Relaxed surfaces of Nd4CdS5F4 (P4/nmm)

Miller indices refer to the conventional cell with roughly a = 3.9 Å, c = 32.9 Å. A slab's termination, or an adsorbate's site, needn't be the most stable one. Unless it was free, the lattice is the bulk crystal's, which may come from another functional.

A (001) slab (4 Cd, 16 F, 16 Nd and 20 S atoms), relaxed in PBEsol with the first 38 atoms held:
56
Lattice="3.8912 0 0 0 7.7824 0 0 0 46.2107" pbc="T T F"
S 0.973 0.973 12.59
S 0.973 4.864 12.59
S 2.918 2.918 14.608
S 2.918 6.81 14.608
Nd 0.973 0.973 15.475
Nd 0.973 4.864 15.475
F 2.918 0.973 17.053
F 0.973 2.918 17.053
F 2.918 4.864 17.053
F 0.973 6.81 17.053
Nd 2.918 2.918 18.631
Nd 2.918 6.81 18.631
S 0.973 0.973 19.498
S 0.973 4.864 19.498
S 2.918 2.918 21.516
S 2.918 6.81 21.516
Nd 0.973 0.973 22.383
Nd 0.973 4.864 22.383
F 2.918 0.973 23.961
F 0.973 2.918 23.961
F 2.918 4.864 23.961
F 0.973 6.81 23.961
Nd 2.918 2.918 25.539
Nd 2.918 6.81 25.539
S 0.973 0.973 26.406
S 0.973 4.864 26.406
S 2.918 2.918 28.424
S 2.918 6.81 28.424
Nd 0.973 0.973 29.291
Nd 0.973 4.864 29.291
F 2.918 0.973 30.867
F 0.973 2.918 30.867
F 2.918 4.864 30.867
F 0.973 6.81 30.867
Nd 2.918 2.918 32.458
Nd 2.918 6.81 32.458
S 0.973 0.973 33.254
S 0.973 4.864 33.254
S 2.918 2.922 7.63
S 2.919 6.813 7.63
Nd 0.973 0.977 8.573
Nd 0.973 4.868 8.573
F 2.919 0.976 10.152
F 0.973 2.921 10.152
F 2.918 4.867 10.152
F 0.973 6.812 10.152
Nd 2.918 2.919 11.723
Nd 2.918 6.81 11.723
S 2.845 2.928 35.557
S 2.991 6.819 35.557
Cd 0.913 1.083 35.847
Cd 1.033 4.974 35.847
Cd 3.297 3.21 38.144
Cd 2.539 7.101 38.144
S 0.507 0.948 38.492
S 1.439 4.839 38.492

A (112) slab (8 Cd, 32 F, 32 Nd and 40 S atoms), relaxed in PBEsol with the first 40 atoms held:
112
Lattice="5.503 0 0 0 33.4845 0 0 0 26.3763" pbc="T T F"
S 0 25.631 11.429
F 1.376 1.598 11.609
F 4.127 1.598 11.609
Nd 2.751 10.206 11.649
Nd 2.751 26.487 11.572
S 0 10.991 11.78
F 1.376 21.005 12.053
F 4.127 21.005 12.053
Nd 0 29.599 12.09
S 2.751 13.298 12.164
Cd 0 13.539 12.204
S 2.751 30.455 12.233
Cd 2.751 15.876 12.593
S 0 16.117 12.634
S 0 32.445 12.564
F 1.376 8.41 12.744
F 4.127 8.41 12.744
Nd 2.751 33.3 12.707
S 2.751 18.424 13.018
Nd 0 19.209 13.149
Nd 0 2.928 13.226
F 1.376 27.817 13.188
F 4.127 27.817 13.188
S 2.751 3.784 13.368
S 0 5.774 13.7
Nd 2.751 22.333 13.669
Nd 2.751 6.629 13.842
S 0 23.189 13.812
S 2.751 25.179 14.143
F 1.376 1.146 14.323
F 4.127 1.146 14.323
Nd 0 26.034 14.286
Nd 0 9.753 14.363
S 2.751 10.539 14.494
F 1.376 20.552 14.767
F 4.127 20.552 14.767
Nd 2.751 29.147 14.804
S 0 12.846 14.878
Cd 2.751 13.086 14.918
S 0 30.003 14.947
S 2.742 4.664 7.8
F 1.374 28.672 8.006
Nd 5.492 4.001 8.085
S 5.497 6.886 8.136
S 0.09 24.066 8.231
Nd 2.813 23.388 8.51
Nd 2.747 7.346 8.602
S 2.9 26.135 8.709
S 2.754 11.333 8.796
F 4.23 2.143 8.91
F 1.235 2.153 8.908
Nd 0.166 26.891 8.926
Nd 0.002 11.032 9.135
S 0.004 13.778 9.358
F 1.541 21.52 9.386
F 4.047 21.531 9.376
Nd 2.598 30.118 9.463
S 5.369 30.922 9.466
Cd 2.758 13.908 9.64
S 2.756 16.463 9.846
S 2.684 32.922 9.821
Nd 5.467 0.234 10.009
F 1.386 8.893 10.01
F 4.11 8.89 10.014
Cd 0.003 16.377 10.088
S 0.009 18.898 10.275
F 4.143 28.289 10.397
Nd 2.739 3.247 10.461
Nd 2.764 19.685 10.45
F 1.38 28.257 10.57
S 5.493 4.335 10.704
Nd 0.029 22.704 10.893
S 2.746 6.174 10.973
Nd 5.5 7.146 11.182
S 2.77 23.689 11.169
S 2.757 15.706 15.243
S 2.733 31.949 15.202
F 1.37 7.956 15.382
F 4.132 7.956 15.382
Cd 0 15.358 15.402
Nd 5.473 32.974 15.517
S 0.012 17.907 15.613
F 4.122 27.367 15.8
Nd 2.74 2.519 15.932
Nd 2.766 18.891 15.944
F 1.36 27.332 15.969
S 5.496 3.326 16.064
S 2.749 5.281 16.324
Nd 0.035 21.876 16.388
S 2.819 22.711 16.532
Nd 5.502 6.212 16.619
S 0.132 24.696 16.892
Nd 2.907 25.518 16.921
F 1.445 0.602 17.036
F 3.97 0.612 17.024
Nd 2.751 9.017 17.129
S 0 10.11 17.149
Cd 0.002 12.587 17.503
F 1.269 20.008 17.463
F 4.277 19.997 17.465
Nd 5.337 28.746 17.452
S 2.754 12.596 17.599
S 2.603 29.491 17.652
Cd 2.753 15.087 17.853
Nd 2.691 32.252 17.871
F 1.371 7.46 18.011
F 4.13 7.459 18.012
S 0.005 15.192 18.082
S 5.413 31.548 18.147
Nd 0.013 18.075 18.275
F 4.132 26.951 18.365
S 2.763 17.556 18.552

A (113) slab (8 Cd, 32 F, 32 Nd and 40 S atoms), relaxed in PBEsol with the first 46 atoms held:
112
Lattice="5.503 0 0 2.7515 34.0451 0 0 0 26.4242" pbc="T T F"
S 5.503 10.032 11.305
Nd 5.503 32.863 11.339
Nd 5.503 21.854 11.424
F 4.127 27.359 11.382
F 6.879 27.359 11.382
S 2.751 22.696 11.634
S 2.751 12.301 11.872
Cd 5.503 12.537 11.932
Nd 5.503 1.879 12.104
F 1.376 7.382 12.061
F 4.127 7.382 12.061
S 5.503 24.653 12.123
S 2.751 2.721 12.314
Nd 2.751 25.495 12.334
F 4.127 19.992 12.376
F 6.879 19.992 12.376
Cd 2.751 14.837 12.506
S 5.503 15.073 12.565
S 5.503 4.678 12.804
Nd 2.751 5.52 13.014
F 1.376 0.015 13.056
F 4.127 0.015 13.056
S 2.751 17.342 13.132
Nd 5.503 28.556 13.099
Nd 5.503 18.115 13.325
S 2.751 29.397 13.309
Nd 5.503 8.592 13.782
S 5.503 31.354 13.798
S 2.751 9.365 13.975
Nd 2.751 32.196 14.008
Nd 2.751 21.187 14.093
F 4.127 26.692 14.051
F 6.879 26.692 14.051
S 5.503 22.028 14.304
S 5.503 11.634 14.542
Cd 2.751 11.87 14.601
F 1.376 6.715 14.731
F 4.127 6.715 14.731
Nd 2.751 1.212 14.774
S 2.751 23.986 14.793
S 5.503 2.054 14.984
F 4.127 19.325 15.046
F 6.879 19.325 15.046
Nd 5.503 24.827 15.003
Cd 5.503 14.169 15.176
S 2.751 14.406 15.235
S 2.751 30.676 7.801
Nd 5.503 29.992 8.034
S 5.503 32.874 8.292
S 2.751 10.672 8.481
Nd 5.503 10.133 8.682
F 4.249 28.084 8.72
F 6.757 28.084 8.72
S 5.503 23.37 8.794
Nd 2.751 33.281 8.802
Nd 2.751 22.616 8.992
S 5.503 12.991 9.166
S 5.503 3.324 9.377
F 1.255 8.105 9.383
F 4.248 8.105 9.383
Cd 2.751 13.126 9.399
S 2.751 25.358 9.465
Nd 2.751 2.736 9.664
Nd 5.503 26.122 9.669
S 2.751 15.674 9.83
F 4.018 20.734 9.751
F 6.988 20.734 9.751
Cd 5.503 15.506 10.009
S 2.751 5.405 10.104
F 1.367 0.681 10.33
F 4.136 0.681 10.33
Nd 5.503 6.234 10.341
Nd 2.751 29.082 10.375
S 5.503 18.009 10.452
Nd 2.751 18.812 10.664
S 5.503 30.125 10.666
Nd 2.751 9.153 11.006
S 2.751 31.953 11.083
S 2.751 3.996 15.359
F 4.123 33.401 15.641
F 6.883 33.401 15.641
S 5.503 16.648 15.705
Nd 5.503 4.9 15.797
Nd 2.751 27.906 15.77
S 5.503 28.751 15.947
Nd 2.751 17.583 16.094
S 2.751 30.649 16.373
Nd 2.751 7.88 16.456
S 5.503 8.698 16.632
F 4.032 25.907 16.685
F 6.974 25.907 16.685
Nd 5.503 20.508 16.781
Nd 5.503 31.605 16.758
S 2.751 21.311 16.939
Cd 5.503 11.192 17.107
F 1.5 5.992 17.349
F 4.003 5.992 17.349
S 2.751 11.025 17.265
Nd 2.751 24.061 17.443
Nd 5.503 0.364 17.468
S 2.751 1.384 17.552
S 5.503 23.273 17.615
Cd 2.751 13.567 17.709
F 4.255 18.566 17.71
F 6.751 18.566 17.71
S 5.503 13.695 17.917
Nd 2.751 4.019 18.079
F 4.131 32.755 18.225
F 6.875 32.755 18.225
S 5.503 3.346 18.271
Nd 5.503 16.566 18.363
S 2.751 16.015 18.588

A (101) slab (6 Cd, 24 F, 24 Nd and 30 S atoms), relaxed in PBEsol with the first 30 atoms held:
84
Lattice="3.8912 0 0 0 33.2577 0 0 0 27.0336" pbc="T T F"
S 0.973 6.838 11.545
S 2.918 24.143 11.624
F 2.918 9.264 11.831
Nd 0.973 10.844 12.017
Nd 2.918 27.009 11.962
F 0.973 28.576 12.147
S 0.973 13.958 12.384
S 2.918 31.004 12.433
Cd 0.973 16.554 12.689
Nd 2.918 0.611 12.77
F 0.973 2.178 12.955
S 0.973 19.119 12.992
S 2.918 4.606 13.241
F 2.918 21.489 13.271
Nd 0.973 23.055 13.455
Nd 2.918 7.471 13.578
F 0.973 9.037 13.763
S 0.973 25.92 13.793
S 2.918 11.407 14.042
F 2.918 28.348 14.079
Cd 2.918 13.972 14.344
Nd 0.973 29.915 14.263
S 0.973 32.78 14.601
S 2.918 16.568 14.65
F 2.918 1.95 14.887
Nd 2.918 19.682 15.017
Nd 0.973 3.517 15.072
F 0.973 21.262 15.203
S 0.973 6.383 15.409
S 2.918 23.688 15.489
F 2.918 11.974 6.839
F 0.973 27.804 7.136
S 2.918 24.464 7.663
F 0.973 1.298 7.897
Nd 0.973 12.288 8.006
Nd 2.918 27.052 8.066
S 2.918 31.212 8.489
S 0.973 14.788 8.582
F 0.973 8.249 8.693
Nd 2.918 0.572 8.853
S 0.973 19.609 9.031
Cd 0.973 17.248 9.237
S 2.918 4.782 9.264
F 2.918 22.051 9.487
Nd 0.973 23.537 9.485
Nd 2.918 7.367 9.631
S 2.918 11.566 9.947
S 0.973 26.372 9.998
F 2.918 28.743 10.13
Nd 0.973 30.363 10.354
Cd 2.918 14.34 10.516
S 0.973 33.209 10.783
F 2.918 2.331 10.919
S 2.918 16.91 10.933
Nd 2.918 20.23 10.954
Nd 0.973 3.956 11.186
F 0.973 21.729 11.334
F 2.918 8.797 15.7
Nd 2.918 26.57 15.847
Nd 0.973 10.296 16.079
S 0.973 13.616 16.1
F 0.973 28.195 16.115
S 2.918 30.574 16.251
Cd 0.973 16.186 16.517
Nd 2.918 0.163 16.679
F 0.973 1.783 16.904
S 2.918 4.154 17.035
S 0.973 18.96 17.086
Nd 0.973 23.159 17.402
Nd 2.918 6.989 17.548
F 0.973 8.475 17.547
Cd 2.918 13.278 17.797
S 0.973 25.744 17.77
S 2.918 10.917 18.002
Nd 0.973 29.954 18.18
F 2.918 22.277 18.34
S 2.918 15.738 18.452
S 0.973 32.571 18.545
Nd 0.973 3.474 18.968
Nd 2.918 18.238 19.028
F 2.918 29.228 19.137
S 0.973 6.062 19.371
F 2.918 2.722 19.897
F 0.973 18.552 20.194

A (113) slab (8 Cd, 32 F, 32 Nd and 40 S atoms), relaxed in PBEsol:
112
Lattice="5.503 0 0 2.7515 34.0451 0 0 0 25.7412" pbc="T T F"
S 2.751 1.666 7.405
S 2.751 11.941 7.933
S 5.503 24.716 7.992
F 4.141 29.385 8.022
F 6.865 29.385 8.022
Nd 5.503 1.544 8.196
Nd 5.503 11.417 8.189
Nd 2.752 24.036 8.197
S 5.503 14.289 8.542
S 2.752 26.706 8.66
S 5.503 4.445 8.762
F 1.248 9.422 8.849
F 4.255 9.422 8.849
Cd 2.751 14.368 8.802
Nd 5.503 27.676 8.761
F 4.01 22.067 8.93
F 6.996 22.067 8.93
Nd 2.751 3.961 9.146
S 2.751 16.919 9.132
Cd 5.503 16.809 9.333
S 2.751 6.707 9.54
Nd 2.751 30.471 9.469
S 5.503 19.336 9.616
Nd 5.503 7.538 9.772
Nd 2.752 20.21 9.844
S 5.503 31.494 9.941
S 2.751 33.432 9.914
F 1.377 2.091 10.063
F 4.126 2.091 10.063
Nd 2.751 10.451 10.474
Nd 5.503 23.176 10.501
F 4.142 28.75 10.594
F 6.864 28.75 10.594
Nd 2.751 0.076 10.758
S 5.503 11.364 10.849
S 2.752 24.086 10.896
Cd 5.503 13.905 11.234
S 5.503 26.021 11.226
S 2.751 13.559 11.316
Nd 2.752 26.914 11.434
F 1.342 8.676 11.481
F 4.161 8.676 11.481
F 4.123 21.362 11.551
F 6.883 21.362 11.551
Nd 5.503 3.204 11.734
Cd 2.751 16.22 11.726
S 2.751 4.059 11.886
S 5.503 16.401 11.913
S 5.503 6.022 12.209
S 2.752 18.766 12.337
Nd 5.503 30.001 12.251
Nd 2.751 6.85 12.439
Nd 5.503 19.463 12.441
F 1.352 1.253 12.509
F 4.151 1.253 12.509
S 2.751 30.76 12.507
F 4.151 28.122 13.233
F 6.855 28.122 13.233
S 5.503 32.66 13.234
Nd 5.503 9.912 13.3
Nd 2.752 22.526 13.302
S 2.751 10.609 13.405
S 5.503 23.353 13.532
Nd 2.751 33.42 13.49
S 5.503 12.974 13.828
S 2.752 25.316 13.856
Cd 2.751 13.155 14.015
Nd 5.503 26.172 14.007
F 1.38 8.013 14.191
F 4.123 8.013 14.191
Nd 2.751 2.461 14.307
F 4.161 20.7 14.26
F 6.845 20.7 14.26
S 2.751 15.817 14.425
S 5.503 3.355 14.516
Cd 5.503 15.471 14.508
S 2.751 5.289 14.846
S 5.503 18.011 14.892
Nd 2.751 29.299 14.983
F 1.361 0.625 15.147
F 4.142 0.625 15.147
Nd 5.503 6.199 15.24
Nd 2.751 18.925 15.267
F 4.126 27.284 15.678
F 6.88 27.284 15.678
S 5.503 29.989 15.827
S 2.751 31.926 15.801
Nd 2.751 9.166 15.897
Nd 5.503 21.837 15.969
S 5.503 10.04 16.125
S 2.752 22.668 16.201
Nd 5.503 32.95 16.272
Cd 5.503 12.566 16.408
S 2.751 12.456 16.609
Nd 2.752 25.415 16.596
F 1.493 7.308 16.811
F 4.01 7.308 16.811
Cd 2.751 15.007 16.94
F 4.255 19.954 16.893
F 6.751 19.954 16.893
Nd 5.503 1.699 16.98
S 5.503 24.93 16.979
S 2.751 2.669 17.081
S 5.503 15.087 17.199
Nd 2.751 5.339 17.545
Nd 5.503 27.831 17.546
Nd 5.503 17.958 17.553
S 5.503 4.66 17.749
F 4.114 34.036 17.72
F 6.892 34.036 17.72
S 2.751 17.435 17.808
S 2.752 27.709 18.336

A (112) slab (8 Cd, 32 F, 32 Nd and 40 S atoms), relaxed in PBEsol with the first 42 atoms held:
112
Lattice="5.503 0 0 0 33.4845 0 0 0 26.5493" pbc="T T F"
S 2.751 11.443 11.298
F 1.376 21.457 11.572
F 4.127 21.457 11.572
Nd 2.751 30.052 11.609
S 0 13.75 11.683
Cd 2.751 13.991 11.723
S 0 30.907 11.752
Cd 0 16.328 12.112
S 2.751 32.897 12.083
Nd 0 0.268 12.226
S 2.751 16.569 12.152
F 1.376 8.862 12.263
F 4.127 8.862 12.263
S 0 18.876 12.537
Nd 2.751 3.38 12.745
Nd 2.751 19.661 12.668
F 1.376 28.269 12.707
F 4.127 28.269 12.707
S 0 4.236 12.887
S 2.751 6.226 13.219
Nd 0 22.785 13.188
S 2.751 23.641 13.331
Nd 0 7.082 13.361
S 0 25.631 13.662
F 1.376 1.598 13.842
F 4.127 1.598 13.842
Nd 2.751 26.487 13.805
Nd 2.751 10.206 13.882
S 0 10.991 14.013
F 1.376 21.005 14.286
F 4.127 21.005 14.286
Nd 0 29.599 14.323
S 2.751 13.298 14.397
Cd 0 13.539 14.437
S 2.751 30.455 14.466
Cd 2.751 15.876 14.826
S 0 32.445 14.797
S 0 16.117 14.867
Nd 2.751 33.3 14.94
F 1.376 8.41 14.977
F 4.127 8.41 14.977
S 2.751 18.424 15.251
S 2.751 24.585 7.784
Nd 0 23.905 8.037
S 0 26.803 8.131
S 0 11.89 8.433
S 2.751 30.569 8.382
F 1.339 2.55 8.562
F 4.164 2.55 8.562
Nd 2.751 27.366 8.567
Nd 2.751 11.313 8.67
S 2.751 14.256 8.948
F 1.244 22.014 8.862
F 4.259 22.014 8.862
Nd 0 30.575 9.023
Cd 0 14.39 9.156
S 0 33.25 9.345
S 0 16.999 9.373
Nd 2.751 1.077 9.454
F 1.499 9.394 9.488
F 4.004 9.394 9.488
Cd 2.751 16.803 9.563
S 2.751 19.352 9.81
Nd 0 3.864 9.982
Nd 0 20.095 9.951
F 1.348 28.688 10.123
F 4.155 28.688 10.123
S 2.751 4.726 10.247
Nd 2.751 23.111 10.399
S 0 6.715 10.495
Nd 2.751 7.525 10.642
S 0 24.162 10.668
S 2.751 26.026 10.936
Nd 0 10.474 11.022
F 1.365 2.036 11.172
F 4.138 2.036 11.172
Nd 0 26.941 11.154
Nd 0 2.927 15.396
F 1.365 27.831 15.377
F 4.138 27.831 15.377
Nd 0 19.393 15.528
S 2.751 3.841 15.614
S 0 5.706 15.881
Nd 2.751 22.342 15.908
S 0 23.153 16.055
Nd 2.751 6.756 16.151
S 2.751 25.141 16.303
F 1.348 1.179 16.426
F 4.155 1.179 16.426
Nd 0 9.772 16.598
Nd 0 26.004 16.567
S 2.751 10.516 16.739
Cd 2.751 13.064 16.986
F 1.499 20.473 17.061
F 4.004 20.473 17.061
Nd 2.751 28.79 17.096
S 0 12.868 17.176
S 0 30.101 17.204
Cd 0 15.477 17.393
Nd 0 32.777 17.527
S 2.751 15.611 17.601
F 1.244 7.854 17.687
F 4.259 7.854 17.687
Nd 2.751 18.554 17.88
Nd 2.751 2.501 17.982
F 1.339 27.317 17.987
F 4.164 27.317 17.987
S 0 17.978 18.116
S 2.751 32.783 18.168
S 0 3.064 18.418
Nd 0 5.962 18.513
S 2.751 5.282 18.766

A (102) slab (6 Cd, 24 F, 24 Nd and 30 S atoms), relaxed in PBEsol with the first 32 atoms held:
84
Lattice="3.8912 0 0 0 33.9337 0 0 0 27.8118" pbc="T T F"
F 0.973 1.8 11.857
Nd 0.973 10.517 11.912
Nd 2.918 19.847 12.112
F 2.918 28.564 12.167
S 2.918 4.18 12.418
F 0.973 21.396 12.477
Nd 0.973 30.1 12.529
S 0.973 13.568 12.631
S 2.918 23.774 13.037
Nd 2.918 6.988 13.08
Cd 0.973 16.112 13.231
S 0.973 32.908 13.19
F 0.973 8.522 13.441
Nd 2.918 26.582 13.699
F 2.918 1.354 13.751
S 0.973 18.626 13.823
S 2.918 10.846 13.989
Nd 0.973 2.89 14.113
F 0.973 28.118 14.061
F 2.918 20.95 14.371
Cd 2.918 13.359 14.581
S 2.918 30.498 14.621
Nd 0.973 22.484 14.732
S 0.973 5.698 14.775
S 2.918 15.904 15.18
F 2.918 8.076 15.335
Nd 2.918 33.306 15.283
S 0.973 25.292 15.394
F 0.973 0.908 15.645
Nd 0.973 9.624 15.7
Nd 2.918 18.955 15.899
F 2.918 27.672 15.954
F 2.918 12.23 6.903
F 2.918 31.116 7.511
Nd 0.973 12.416 8.097
F 0.973 8.438 8.368
S 2.918 4.905 8.484
Nd 0.973 31.457 8.678
S 0.973 14.843 8.93
S 2.918 24.547 9.135
F 0.973 28.2 9.121
Nd 2.918 7.402 9.163
S 0.973 0.007 9.337
Cd 0.973 17.183 9.871
Nd 2.918 27.048 9.855
S 2.918 11.533 9.964
F 2.918 2.335 10.082
S 0.973 19.53 10.092
Nd 0.973 3.775 10.256
F 2.918 21.895 10.731
S 2.918 31.101 10.682
Cd 2.918 14.16 10.811
Nd 0.973 23.336 10.864
S 0.973 6.63 11.004
Nd 2.918 0.325 11.364
F 2.918 9.05 11.462
S 2.918 16.65 11.551
S 0.973 26.18 11.638
S 2.918 3.292 16.173
S 0.973 12.821 16.261
F 0.973 20.421 16.35
Nd 0.973 29.147 16.448
S 2.918 22.842 16.808
Nd 2.918 6.135 16.947
Cd 0.973 15.312 17.001
F 0.973 7.577 17.081
S 0.973 32.304 17.129
Nd 2.918 25.696 17.556
S 2.918 9.942 17.72
F 0.973 27.137 17.729
S 0.973 17.939 17.848
Cd 2.918 12.289 17.941
Nd 0.973 2.424 17.957
S 2.918 29.464 18.475
Nd 0.973 22.07 18.649
F 2.918 1.272 18.691
S 0.973 4.925 18.677
S 2.918 14.628 18.882
Nd 2.918 31.949 19.134
S 0.973 24.566 19.328
F 2.918 21.034 19.444
Nd 2.918 17.056 19.715
F 0.973 32.289 20.3
F 0.973 17.242 20.909
